Relaxed point defects in ZnP2 (P43212)

Each is one defect in a periodic cell, named by the atoms that it adds and removes. Nearby atoms may have rearranged, and its site needn't be the most stable one. Unless it was free, the lattice is the bulk crystal's, which may come from another functional.

One interstitial Ga atom (GaP64Zn32, charge +3), relaxed in r2SCAN:
97
Lattice="10.1184 0 0 0 10.1184 0 0 0 18.4323" pbc="T T T"
Zn 3.209 0.676 0.935
Zn 8.249 0.769 0.941
Zn 8.274 5.873 0.938
Zn 3.164 6.011 0.961
P 6.64 4.128 1.105
P 1.394 4.176 1.124
P 1.489 9.172 1.098
P 6.554 9.21 1.087
P 2.436 2.618 2.256
P 7.506 2.561 2.316
P 4.948 5.004 2.283
P 7.474 7.649 2.276
P 4.945 10.068 2.347
P 9.994 10.069 2.314
P 9.946 5.059 2.398
P 2.385 7.662 2.37
P 9.126 3.429 3.548
P 4.058 3.456 3.514
P 9.076 8.526 3.523
P 4.054 8.503 3.552
Zn 0.685 1.704 3.694
Zn 5.746 1.74 3.695
Zn 5.752 6.83 3.69
Zn 0.633 6.842 3.76
Zn 8.366 4.343 5.601
Zn 3.285 4.365 5.568
Zn 3.307 9.405 5.597
Zn 8.336 9.429 5.563
P 1.621 0.971 5.7
P 6.649 0.989 5.714
P 1.594 6.043 5.721
P 6.662 6.022 5.69
P 0.034 0.079 6.884
P 5.097 0.082 6.924
P 2.469 2.6 6.923
P 7.522 2.599 6.947
P 0.04 5.133 6.925
P 5.088 5.135 6.888
P 2.465 7.66 6.946
P 7.518 7.656 6.912
P 0.915 3.507 8.135
P 5.962 3.525 8.13
P 0.896 8.583 8.126
P 5.971 8.564 8.131
Zn 4.264 1.838 8.28
Zn 9.331 1.818 8.275
Zn 4.27 6.882 8.276
Zn 9.314 6.895 8.278
Zn 1.837 4.264 10.15
Zn 6.882 4.27 10.153
Zn 1.817 9.331 10.154
Zn 6.894 9.314 10.152
P 3.506 0.914 10.296
P 8.582 0.897 10.304
P 3.525 5.963 10.3
P 8.564 5.971 10.299
P 0.078 0.034 11.545
P 5.133 0.04 11.506
P 2.599 2.468 11.507
P 7.659 2.466 11.484
P 0.081 5.096 11.507
P 5.135 5.089 11.541
P 2.599 7.523 11.483
P 7.656 7.518 11.518
P 0.97 1.62 12.73
P 6.043 1.594 12.709
P 0.989 6.649 12.715
P 6.022 6.662 12.74
Zn 9.404 3.307 12.835
Zn 4.342 8.366 12.83
Zn 4.365 3.285 12.861
Zn 9.429 8.336 12.867
Zn 6.842 0.632 14.671
Zn 1.702 0.683 14.736
Zn 1.74 5.746 14.734
Zn 6.83 5.752 14.74
P 3.456 4.057 14.914
P 8.503 4.053 14.88
P 3.428 9.126 14.882
P 8.525 9.075 14.907
P 5.058 9.946 16.032
P 7.662 2.384 16.06
P 5.004 4.948 16.147
P 10.068 4.945 16.083
P 2.56 7.506 16.114
P 10.069 9.993 16.117
P 2.617 2.435 16.173
P 7.648 7.474 16.156
P 4.175 1.394 17.306
P 9.173 1.489 17.332
P 4.128 6.641 17.324
P 9.209 6.553 17.344
Zn 0.678 3.21 17.494
Zn 6.011 3.163 17.469
Zn 0.768 8.248 17.49
Zn 5.873 8.275 17.493
Ga 3.699 3.702 18.428

One interstitial Ga atom (GaP64Zn32, charge +1), relaxed in r2SCAN:
97
Lattice="10.1184 0 0 0 10.1184 0 0 0 18.4323" pbc="T T T"
Ga 3.741 3.709 0.027
Zn 3.204 0.765 0.923
Zn 8.261 0.803 0.934
Zn 8.285 5.884 0.949
Zn 3.169 6.002 1.009
P 6.61 4.167 1.1
P 1.498 9.219 1.095
P 6.566 9.233 1.084
P 1.414 4.213 1.163
P 2.401 2.613 2.294
P 7.472 2.584 2.297
P 4.964 5.037 2.343
P 7.479 7.674 2.282
P 4.942 10.096 2.326
P 9.995 10.098 2.316
P 9.939 5.051 2.418
P 2.392 7.703 2.357
P 4.037 3.476 3.537
P 4.052 8.544 3.547
P 9.087 8.547 3.526
P 9.068 3.443 3.563
Zn 0.649 1.754 3.694
Zn 5.724 1.766 3.688
Zn 0.646 6.855 3.74
Zn 5.755 6.857 3.696
Zn 3.282 4.379 5.577
Zn 8.34 4.366 5.589
Zn 3.299 9.438 5.584
Zn 8.342 9.443 5.567
P 1.602 1.001 5.698
P 6.65 1.011 5.71
P 1.594 6.067 5.724
P 6.662 6.059 5.705
P 0.036 0.099 6.893
P 5.096 0.101 6.915
P 2.466 2.618 6.936
P 0.031 5.153 6.913
P 5.093 5.157 6.897
P 2.47 7.685 6.949
P 7.525 7.684 6.934
P 7.52 2.62 6.953
P 0.906 3.528 8.133
P 5.956 3.538 8.137
P 0.901 8.6 8.132
P 5.968 8.593 8.136
Zn 4.262 1.846 8.286
Zn 9.331 1.836 8.28
Zn 4.274 6.9 8.281
Zn 9.325 6.907 8.278
Zn 1.849 4.26 10.151
Zn 6.903 4.269 10.156
Zn 1.839 9.327 10.157
Zn 6.911 9.322 10.157
P 3.533 0.902 10.305
P 8.602 0.899 10.305
P 3.542 5.953 10.299
P 8.594 5.965 10.299
P 0.101 0.031 11.543
P 5.16 0.03 11.525
P 2.623 2.463 11.501
P 7.688 2.467 11.49
P 0.101 5.09 11.521
P 5.162 5.092 11.539
P 2.622 7.516 11.484
P 7.69 7.523 11.503
P 1.003 1.6 12.736
P 6.069 1.594 12.716
P 1.011 6.646 12.724
P 6.065 6.66 12.731
Zn 4.371 8.337 12.844
Zn 4.382 3.283 12.862
Zn 9.441 3.296 12.855
Zn 9.446 8.34 12.875
Zn 1.759 0.648 14.739
Zn 6.855 0.641 14.699
Zn 1.775 5.724 14.745
Zn 6.859 5.751 14.741
P 3.48 4.034 14.904
P 8.55 4.05 14.893
P 3.447 9.065 14.869
P 8.55 9.083 14.916
P 5.052 9.934 16.019
P 2.617 2.398 16.143
P 7.706 2.388 16.077
P 10.107 4.94 16.107
P 5.04 4.963 16.095
P 2.59 7.472 16.138
P 10.105 9.995 16.118
P 7.675 7.474 16.157
P 4.216 1.413 17.272
P 9.226 1.498 17.337
P 4.167 6.605 17.338
P 9.238 6.56 17.35
Zn 6.011 3.177 17.42
Zn 0.775 3.202 17.511
Zn 0.805 8.258 17.497
Zn 5.883 8.278 17.487

One interstitial Ga atom (GaP64Zn32, charge +2, atomic moments summing to 0.6 μB), relaxed in r2SCAN:
97
Lattice="10.1184 0 0 0 10.1184 0 0 0 18.4323" pbc="T T T"
Zn 3.204 0.71 0.929
Zn 8.249 0.776 0.94
Zn 8.27 5.871 0.94
Zn 3.167 6.001 0.986
P 6.62 4.136 1.099
P 1.396 4.19 1.14
P 1.491 9.187 1.092
P 6.556 9.212 1.086
P 2.417 2.613 2.266
P 7.486 2.565 2.306
P 4.954 5.015 2.31
P 7.471 7.652 2.28
P 4.94 10.075 2.336
P 9.993 10.075 2.312
P 9.936 5.049 2.407
P 2.384 7.674 2.363
P 4.043 3.463 3.521
P 4.049 8.516 3.548
P 9.079 8.528 3.521
P 9.095 3.429 3.556
Zn 0.664 1.717 3.693
Zn 5.731 1.749 3.693
Zn 5.748 6.834 3.694
Zn 0.636 6.841 3.752
Zn 8.351 4.345 5.597
Zn 3.279 4.367 5.57
Zn 3.301 9.412 5.593
Zn 8.336 9.431 5.561
P 1.609 0.979 5.699
P 6.643 0.993 5.713
P 1.589 6.049 5.724
P 6.659 6.032 5.696
P 0.03 0.084 6.885
P 5.09 0.084 6.919
P 2.463 2.606 6.926
P 7.516 2.602 6.95
P 0.029 5.137 6.918
P 5.087 5.141 6.891
P 2.461 7.666 6.95
P 7.52 7.665 6.918
P 0.907 3.513 8.132
P 5.954 3.526 8.132
P 0.893 8.589 8.129
P 5.969 8.573 8.13
Zn 4.258 1.839 8.281
Zn 9.33 1.822 8.275
Zn 4.271 6.887 8.277
Zn 9.315 6.898 8.277
Zn 1.839 4.258 10.149
Zn 6.887 4.27 10.153
Zn 1.822 9.33 10.154
Zn 6.898 9.315 10.153
P 3.513 0.907 10.298
P 8.588 0.894 10.301
P 3.526 5.955 10.298
P 8.572 5.968 10.3
P 0.083 0.03 11.545
P 5.137 0.029 11.512
P 2.606 2.464 11.504
P 7.666 2.462 11.481
P 0.084 5.09 11.511
P 5.141 5.088 11.538
P 2.602 7.517 11.481
P 7.665 7.52 11.512
P 0.978 1.609 12.731
P 6.049 1.589 12.706
P 0.993 6.642 12.717
P 6.032 6.658 12.735
Zn 9.412 3.302 12.838
Zn 4.345 8.351 12.835
Zn 4.368 3.279 12.858
Zn 9.432 8.336 12.868
Zn 6.841 0.636 14.679
Zn 1.716 0.664 14.737
Zn 1.749 5.731 14.738
Zn 6.834 5.748 14.736
P 3.463 4.043 14.908
P 8.516 4.049 14.883
P 3.428 9.096 14.875
P 8.528 9.078 14.909
P 5.049 9.936 16.024
P 7.674 2.383 16.067
P 10.075 4.941 16.094
P 5.014 4.954 16.119
P 2.565 7.487 16.124
P 10.074 9.993 16.119
P 2.612 2.417 16.163
P 7.651 7.471 16.15
P 4.189 1.396 17.29
P 9.187 1.491 17.338
P 4.136 6.62 17.33
P 9.211 6.556 17.345
Zn 6.001 3.167 17.443
Zn 0.71 3.205 17.5
Zn 0.776 8.249 17.49
Zn 5.87 8.271 17.491
Ga 3.701 3.703 18.428
